Relaxed structures from a DFT study of Te on Si's site at the Lomer edge dislocation in Si (Fd-3m)

They can include metastable forms and reference structures, such as a clean host or a free molecule. Learned potentials proposed many of the starting structures, and made any amorphous part.

The defect in the dipole's cell (Si559Te), relaxed in r2SCAN:
560
Lattice="19.118 -19.3038 -1.9265 19.1181 19.3038 1.9234 0 0 15.3992" pbc="T T T"
Si 19.212 -17.243 0.001
Si 21.226 -15.863 -0.001
Si 17.414 -15.821 0.009
Si 15.89 -11.685 -0.001
Si 19.628 -11.738 -0.001
Si 23.467 -11.731 -0.002
Si 12.124 -11.563 -0.001
Si 25.446 -10.369 -0.001
Si 14.046 -10.298 -0.001
Si 17.779 -10.322 -0.001
Si 21.548 -10.344 -0.002
Si 8.276 -6.476 0
Si 12.112 -6.476 0
Si 15.817 -6.315 0
Si 19.514 -6.199 0
Si 23.371 -6.173 0.002
Si 27.308 -6.053 0
Si 31.319 -6.053 -0.001
Si 10.193 -5.24 0
Si 6.496 -5.026 0
Si 13.892 -5.026 0
Si 17.564 -4.816 -0.002
Si 21.369 -4.805 -0.001
Si 25.247 -4.736 -0.002
Si 33.379 -4.735 -0.002
Si 9.004 -1.246 0
Si 11.384 -1.246 0
Si 5.423 -0.763 0.001
Si 14.964 -0.763 0
Si 1.563 -0.704 0.003
Si 18.825 -0.703 0.002
Si 22.685 -0.661 0.004
Si 35.939 -0.66 0.002
Si 26.556 -0.492 0.027
Si 32.063 -0.494 0.027
Si 29.316 -4.701 0.145
Si 18.859 -18.59 1.924
Si 17.591 -14.473 1.931
Si 21.399 -14.492 1.924
Si 19.539 -13.099 1.927
Si 23.399 -13.133 1.924
Si 15.823 -12.998 1.923
Si 10.193 -9.018 1.925
Si 14.045 -9.015 1.925
Si 17.775 -8.989 1.925
Si 21.543 -8.956 1.924
Si 25.438 -8.937 1.926
Si 29.313 -8.918 1.92
Si 8.264 -7.751 1.925
Si 12.123 -7.751 1.925
Si 15.887 -7.627 1.925
Si 19.617 -7.565 1.925
Si 23.457 -7.571 1.926
Si 27.362 -7.485 1.931
Si 10.194 -3.993 1.924
Si 6.586 -3.724 1.925
Si 13.802 -3.724 1.924
Si 17.38 -3.46 1.924
Si 21.199 -3.435 1.924
Si 25.141 -3.34 1.923
Si 33.485 -3.339 1.924
Si 29.312 -3.086 1.934
Si 8.506 -2.478 1.925
Si 11.882 -2.479 1.925
Si 4.993 -2.098 1.925
Si 15.395 -2.097 1.924
Si 19.185 -2.049 1.924
Si 23.035 -2.015 1.924
Si 35.59 -2.015 1.923
Si 27.025 -1.883 1.912
Si 31.598 -1.885 1.913
Si 7.944 1.898 1.925
Si 12.444 1.898 1.925
Si 3.948 2.026 1.926
Si 16.44 2.026 1.926
Si 20.294 2.06 1.926
Si 24.062 2.126 1.944
Si 34.558 2.126 1.941
Si 27.623 2.46 1.911
Si 30.999 2.46 1.911
Si 10.194 3.114 1.925
Si 6.051 3.347 1.925
Si 14.337 3.347 1.925
Si 18.281 3.441 1.925
Si 22.09 3.484 1.935
Si 25.699 3.711 1.921
Si 32.923 3.711 1.92
Si 29.311 3.978 1.917
Si 8.257 7.487 1.924
Si 12.131 7.488 1.924
Si 16.039 7.571 1.925
Si 19.877 7.566 1.924
Si 23.614 7.619 1.923
Si 27.381 7.74 1.923
Si 10.194 8.93 1.925
Si 14.061 8.934 1.926
Si 17.957 8.959 1.924
Si 21.726 8.982 1.924
Si 25.458 9.005 1.923
Si 29.311 9.007 1.922
Si 23.689 12.989 1.924
Si 16.135 13.131 1.929
Si 19.992 13.104 1.926
Si 18.137 14.498 1.924
Si 21.942 14.487 1.924
Si 19.205 -17.246 3.848
Si 21.221 -15.865 3.847
Si 17.397 -15.838 3.848
Si 15.888 -11.686 3.849
Si 19.632 -11.733 3.849
Si 23.468 -11.731 3.849
Si 12.122 -11.565 3.849
Si 14.044 -10.299 3.849
Si 17.777 -10.324 3.849
Si 21.551 -10.342 3.85
Si 8.274 -6.475 3.85
Si 12.113 -6.475 3.849
Si 15.822 -6.313 3.849
Si 19.522 -6.196 3.849
Si 23.387 -6.165 3.848
Si 27.343 -6.025 3.847
Si 31.28 -6.026 3.846
Si 10.193 -5.239 3.849
Si 6.493 -5.025 3.85
Si 13.895 -5.025 3.849
Si 17.571 -4.817 3.848
Si 21.384 -4.806 3.848
Si 25.277 -4.736 3.848
Si 33.347 -4.737 3.848
Si 29.312 -4.567 3.85
Si 9.004 -1.245 3.849
Si 11.384 -1.245 3.85
Si 14.971 -0.764 3.849
Si 18.839 -0.706 3.849
Si 22.71 -0.664 3.849
Si 35.915 -0.663 3.848
Si 26.649 -0.54 3.847
Si 31.973 -0.541 3.847
Si 7.55 0.546 3.849
Si 12.838 0.546 3.849
Si 3.611 0.67 3.85
Si 16.776 0.672 3.849
Si 20.648 0.714 3.848
Si 24.513 0.772 3.85
Si 34.11 0.772 3.848
Si 28.119 1.237 3.843
Si 30.503 1.237 3.844
Si 10.194 4.577 3.85
Si 6.173 4.745 3.85
Si 14.214 4.745 3.85
Si 25.61 5.015 3.845
Si 33.013 5.016 3.844
Si 29.311 5.225 3.844
Si 12.154 6.041 3.85
Si 23.681 6.305 3.848
Si 27.393 6.464 3.847
Si 31.23 6.465 3.846
Si 21.73 10.315 3.85
Si 25.46 10.288 3.849
Si 23.618 11.677 3.849
Si 22.127 15.843 3.849
Si 18.307 15.869 3.85
Si 20.321 17.254 3.849
Si 25.446 -10.368 3.851
Si 5.417 -0.765 3.85
Si 1.549 -0.707 3.85
Si 18.106 4.811 3.85
Si 21.912 4.831 3.857
Si 8.234 6.041 3.85
Si 16.107 6.17 3.85
Si 19.965 6.206 3.853
Si 17.962 10.347 3.85
Si 14.07 10.365 3.853
Si 16.049 11.733 3.852
Si 19.888 11.738 3.85
Si 12.145 11.817 3.857
Si 18.859 -18.59 5.773
Si 17.59 -14.475 5.765
Si 21.399 -14.494 5.771
Si 19.538 -13.101 5.769
Si 23.397 -13.135 5.772
Si 15.822 -12.999 5.774
Si 10.194 -9.017 5.774
Si 14.046 -9.014 5.773
Si 17.778 -8.987 5.773
Si 21.548 -8.953 5.773
Si 25.446 -8.929 5.772
Si 29.312 -8.917 5.772
Si 8.263 -7.75 5.774
Si 12.123 -7.75 5.774
Si 15.889 -7.626 5.773
Si 19.621 -7.564 5.773
Si 23.464 -7.566 5.773
Si 27.373 -7.475 5.772
Si 10.194 -3.993 5.774
Si 6.585 -3.724 5.774
Si 13.803 -3.724 5.774
Si 17.383 -3.46 5.773
Si 21.207 -3.435 5.773
Si 25.151 -3.338 5.772
Si 33.473 -3.338 5.772
Si 29.311 -3.097 5.772
Si 8.505 -2.478 5.774
Si 11.882 -2.479 5.774
Si 4.991 -2.098 5.774
Si 15.397 -2.098 5.773
Si 19.19 -2.051 5.773
Si 23.045 -2.018 5.773
Si 35.579 -2.018 5.772
Si 27.044 -1.889 5.772
Si 31.578 -1.891 5.772
Si 7.942 1.897 5.774
Si 12.446 1.897 5.774
Si 3.944 2.024 5.774
Si 16.444 2.025 5.773
Si 20.301 2.056 5.773
Si 24.094 2.103 5.773
Si 34.528 2.103 5.771
Si 27.62 2.468 5.772
Si 31.002 2.468 5.773
Si 10.194 3.114 5.774
Si 6.049 3.346 5.774
Si 14.339 3.346 5.774
Si 18.286 3.439 5.773
Si 22.108 3.467 5.773
Si 25.7 3.717 5.772
Si 32.922 3.717 5.772
Si 29.311 3.982 5.772
Si 8.258 7.49 5.774
Si 12.13 7.49 5.774
Si 16.038 7.571 5.776
Si 19.872 7.573 5.774
Si 23.617 7.617 5.773
Si 27.382 7.738 5.773
Si 10.195 8.936 5.774
Si 14.061 8.934 5.778
Si 17.953 8.962 5.775
Si 21.728 8.98 5.774
Si 25.46 9.004 5.773
Si 29.311 9.006 5.773
Si 23.684 12.991 5.773
Si 16.119 13.138 5.775
Si 19.983 13.107 5.774
Si 18.121 14.498 5.774
Si 21.934 14.487 5.773
Si 19.212 -17.243 7.695
Si 21.225 -15.863 7.696
Si 17.413 -15.822 7.688
Si 15.89 -11.686 7.698
Si 19.628 -11.739 7.696
Si 23.467 -11.732 7.695
Si 12.124 -11.563 7.698
Si 25.446 -10.369 7.694
Si 14.046 -10.299 7.698
Si 17.778 -10.324 7.697
Si 21.548 -10.346 7.696
Si 8.274 -6.475 7.699
Si 12.113 -6.475 7.698
Si 15.821 -6.313 7.698
Si 19.522 -6.196 7.697
Si 23.387 -6.165 7.697
Si 27.343 -6.026 7.698
Si 31.28 -6.026 7.698
Si 10.193 -5.239 7.699
Si 6.493 -5.025 7.699
Si 13.895 -5.025 7.698
Si 17.571 -4.817 7.698
Si 21.384 -4.806 7.697
Si 25.277 -4.736 7.697
Si 33.347 -4.736 7.697
Si 29.312 -4.567 7.695
Si 9.004 -1.245 7.698
Si 11.384 -1.245 7.699
Si 5.416 -0.765 7.699
Si 14.971 -0.764 7.698
Si 1.549 -0.707 7.699
Si 18.839 -0.706 7.697
Si 22.709 -0.664 7.697
Si 35.915 -0.663 7.695
Si 26.649 -0.54 7.698
Si 31.973 -0.541 7.698
Si 7.55 0.546 7.699
Si 12.838 0.546 7.698
Si 3.611 0.67 7.699
Si 16.776 0.672 7.697
Si 20.648 0.714 7.698
Si 24.513 0.773 7.696
Si 34.11 0.772 7.696
Si 28.119 1.237 7.701
Si 30.502 1.237 7.701
Si 10.194 4.576 7.698
Si 6.174 4.745 7.698
Si 14.214 4.745 7.698
Si 18.108 4.808 7.697
Si 21.912 4.83 7.689
Si 25.61 5.014 7.701
Si 33.012 5.015 7.7
Si 29.311 5.224 7.7
Si 8.235 6.041 7.698
Si 12.154 6.042 7.698
Si 16.11 6.167 7.698
Si 19.966 6.205 7.693
Si 23.682 6.304 7.698
Si 27.393 6.463 7.698
Si 31.229 6.464 7.698
Si 21.727 10.317 7.697
Si 25.459 10.289 7.698
Si 14.06 10.374 7.699
Si 17.957 10.35 7.7
Si 16.042 11.737 7.7
Si 19.884 11.74 7.698
Si 23.616 11.677 7.697
Si 12.134 11.829 7.699
Si 22.123 15.843 7.698
Si 18.3 15.869 7.699
Si 20.316 17.252 7.698
Si 18.873 -18.587 9.621
Si 17.587 -14.479 9.622
Si 21.399 -14.493 9.622
Si 19.536 -13.103 9.622
Si 23.398 -13.133 9.621
Si 15.824 -12.997 9.623
Si 10.194 -9.017 9.623
Si 14.046 -9.015 9.622
Si 17.776 -8.989 9.622
Si 21.542 -8.957 9.62
Si 25.437 -8.938 9.618
Si 29.312 -8.918 9.624
Si 8.264 -7.751 9.623
Si 12.123 -7.751 9.623
Si 15.887 -7.627 9.622
Si 19.617 -7.565 9.621
Si 23.456 -7.572 9.618
Si 27.362 -7.486 9.613
Si 10.194 -3.993 9.623
Si 6.586 -3.724 9.623
Si 13.802 -3.724 9.623
Si 17.38 -3.46 9.622
Si 21.199 -3.435 9.621
Si 25.14 -3.34 9.622
Si 33.485 -3.339 9.62
Si 29.311 -3.086 9.611
Si 8.506 -2.478 9.623
Si 11.882 -2.479 9.623
Si 4.993 -2.097 9.624
Si 15.395 -2.097 9.623
Si 19.185 -2.049 9.622
Si 23.035 -2.015 9.622
Si 35.589 -2.015 9.62
Si 27.025 -1.883 9.632
Si 31.597 -1.885 9.632
Si 7.944 1.898 9.623
Si 12.444 1.898 9.623
Si 3.948 2.025 9.622
Si 16.44 2.026 9.621
Si 20.294 2.059 9.621
Si 24.062 2.126 9.602
Si 34.557 2.125 9.602
Si 27.623 2.46 9.634
Si 30.999 2.459 9.634
Si 10.194 3.114 9.623
Si 6.051 3.347 9.623
Si 14.337 3.347 9.622
Si 18.282 3.44 9.623
Si 22.09 3.484 9.611
Si 25.699 3.71 9.625
Si 32.922 3.711 9.624
Si 29.311 3.978 9.628
Si 8.258 7.489 9.623
Si 12.13 7.489 9.623
Si 16.039 7.57 9.621
Si 19.878 7.564 9.622
Si 23.615 7.618 9.622
Si 27.381 7.74 9.622
Si 10.194 8.935 9.624
Si 14.062 8.934 9.619
Si 17.957 8.957 9.622
Si 21.727 8.98 9.621
Si 25.458 9.004 9.622
Si 29.311 9.006 9.622
Si 23.684 12.99 9.622
Si 16.118 13.139 9.624
Si 19.983 13.107 9.623
Si 18.121 14.498 9.623
Si 21.934 14.486 9.623
Si 29.315 -4.702 11.399
Si 19.211 -17.244 11.548
Si 21.225 -15.863 11.547
Si 17.403 -15.834 11.548
Si 15.89 -11.685 11.548
Si 19.629 -11.738 11.547
Si 23.467 -11.732 11.547
Si 12.125 -11.563 11.548
Si 25.446 -10.369 11.545
Si 14.047 -10.298 11.548
Si 17.779 -10.323 11.548
Si 21.549 -10.344 11.547
Si 8.275 -6.476 11.548
Si 12.112 -6.476 11.547
Si 15.818 -6.315 11.547
Si 19.514 -6.199 11.545
Si 23.371 -6.173 11.543
Si 27.307 -6.053 11.544
Si 31.319 -6.053 11.545
Si 10.193 -5.24 11.548
Si 6.495 -5.025 11.548
Si 13.892 -5.026 11.547
Si 17.564 -4.816 11.548
Si 21.369 -4.805 11.547
Si 25.246 -4.737 11.547
Si 33.38 -4.735 11.546
Si 9.004 -1.246 11.548
Si 11.384 -1.246 11.548
Si 5.423 -0.764 11.548
Si 14.965 -0.763 11.547
Si 1.563 -0.705 11.546
Si 18.825 -0.703 11.545
Si 22.685 -0.661 11.544
Si 35.939 -0.66 11.541
Si 26.555 -0.491 11.518
Si 32.062 -0.495 11.519
Si 7.553 0.548 11.548
Si 12.835 0.547 11.548
Si 3.619 0.673 11.547
Si 16.768 0.674 11.545
Si 20.634 0.716 11.547
Si 24.467 0.804 11.518
Si 34.155 0.803 11.52
Si 10.194 4.576 11.548
Si 6.173 4.745 11.548
Si 14.215 4.744 11.548
Si 18.106 4.81 11.547
Si 21.918 4.824 11.547
Si 25.607 5.016 11.547
Si 33.016 5.017 11.547
Si 29.312 5.231 11.548
Si 8.234 6.04 11.548
Si 12.155 6.04 11.548
Si 16.107 6.17 11.547
Si 19.969 6.2 11.548
Si 23.68 6.306 11.547
Si 27.391 6.465 11.547
Si 31.232 6.466 11.547
Si 17.963 10.345 11.546
Si 21.73 10.315 11.546
Si 25.46 10.288 11.547
Si 14.07 10.364 11.544
Si 16.049 11.732 11.545
Si 19.888 11.738 11.546
Si 23.618 11.677 11.546
Si 12.145 11.817 11.54
Si 22.127 15.843 11.547
Si 18.307 15.868 11.547
Si 20.321 17.254 11.547
Si 28.115 1.218 11.56
Si 30.506 1.218 11.561
Si 18.873 -18.587 13.475
Si 17.587 -14.479 13.474
Si 21.399 -14.493 13.473
Si 19.536 -13.103 13.472
Si 23.398 -13.133 13.472
Si 15.824 -12.997 13.473
Si 10.194 -9.017 13.473
Si 14.046 -9.014 13.473
Si 17.777 -8.987 13.473
Si 21.543 -8.956 13.472
Si 25.437 -8.936 13.472
Si 29.313 -8.926 13.472
Si 8.263 -7.75 13.474
Si 12.123 -7.75 13.473
Si 15.888 -7.626 13.473
Si 19.618 -7.563 13.472
Si 23.458 -7.568 13.472
Si 27.367 -7.491 13.472
Si 10.194 -3.995 13.473
Si 6.596 -3.726 13.474
Si 13.792 -3.726 13.473
Si 17.351 -3.462 13.473
Si 21.129 -3.44 13.472
Si 24.96 -3.364 13.472
Si 33.662 -3.36 13.471
Te 29.315 -3.003 13.471
Si 8.51 -2.478 13.473
Si 11.877 -2.478 13.474
Si 5.011 -2.097 13.474
Si 15.377 -2.097 13.473
Si 19.142 -2.045 13.472
Si 22.942 -2.024 13.473
Si 35.685 -2.021 13.471
Si 26.624 -1.764 13.471
Si 31.991 -1.772 13.473
Si 7.944 1.898 13.474
Si 12.444 1.898 13.473
Si 3.948 2.025 13.474
Si 16.441 2.026 13.473
Si 20.295 2.059 13.472
Si 24.082 2.108 13.473
Si 34.541 2.111 13.471
Si 27.621 2.47 13.472
Si 31.001 2.469 13.473
Si 10.194 3.115 13.473
Si 6.05 3.346 13.473
Si 14.338 3.346 13.473
Si 18.281 3.442 13.473
Si 22.102 3.469 13.473
Si 25.697 3.715 13.472
Si 32.925 3.716 13.472
Si 29.312 3.984 13.472
Si 8.257 7.487 13.473
Si 12.131 7.487 13.473
Si 16.039 7.571 13.473
Si 19.877 7.566 13.473
Si 23.614 7.619 13.472
Si 27.38 7.74 13.472
Si 10.195 8.93 13.472
Si 14.061 8.934 13.472
Si 17.956 8.959 13.473
Si 21.726 8.981 13.472
Si 25.458 9.005 13.472
Si 29.311 9.006 13.472
Si 23.689 12.989 13.471
Si 16.136 13.13 13.469
Si 19.992 13.104 13.471
Si 18.137 14.498 13.473
Si 21.942 14.487 13.473
Si 7.553 0.548 15.399
Si 12.835 0.548 15.399
Si 3.619 0.673 15.401
Si 16.769 0.674 15.4
Si 20.633 0.717 15.399
Si 24.467 0.804 15.427
Si 34.156 0.804 15.423
Si 28.115 1.218 15.383
Si 30.506 1.218 15.384
Si 10.194 4.576 15.399
Si 6.173 4.744 15.399
Si 14.215 4.744 15.399
Si 18.106 4.81 15.399
Si 21.918 4.824 15.399
Si 25.607 5.016 15.398
Si 33.016 5.017 15.397
Si 29.312 5.231 15.396
Si 8.233 6.04 15.399
Si 12.155 6.04 15.399
Si 16.108 6.17 15.399
Si 19.969 6.201 15.398
Si 23.68 6.307 15.398
Si 27.391 6.465 15.397
Si 31.232 6.466 15.397
Si 17.962 10.347 15.398
Si 21.729 10.317 15.397
Si 25.459 10.289 15.398
Si 14.069 10.367 15.398
Si 16.047 11.735 15.398
Si 19.887 11.74 15.398
Si 23.618 11.678 15.397
Si 12.14 11.812 15.398
Si 22.155 15.841 15.398
Si 18.379 15.862 15.398
Si 20.364 17.256 15.398
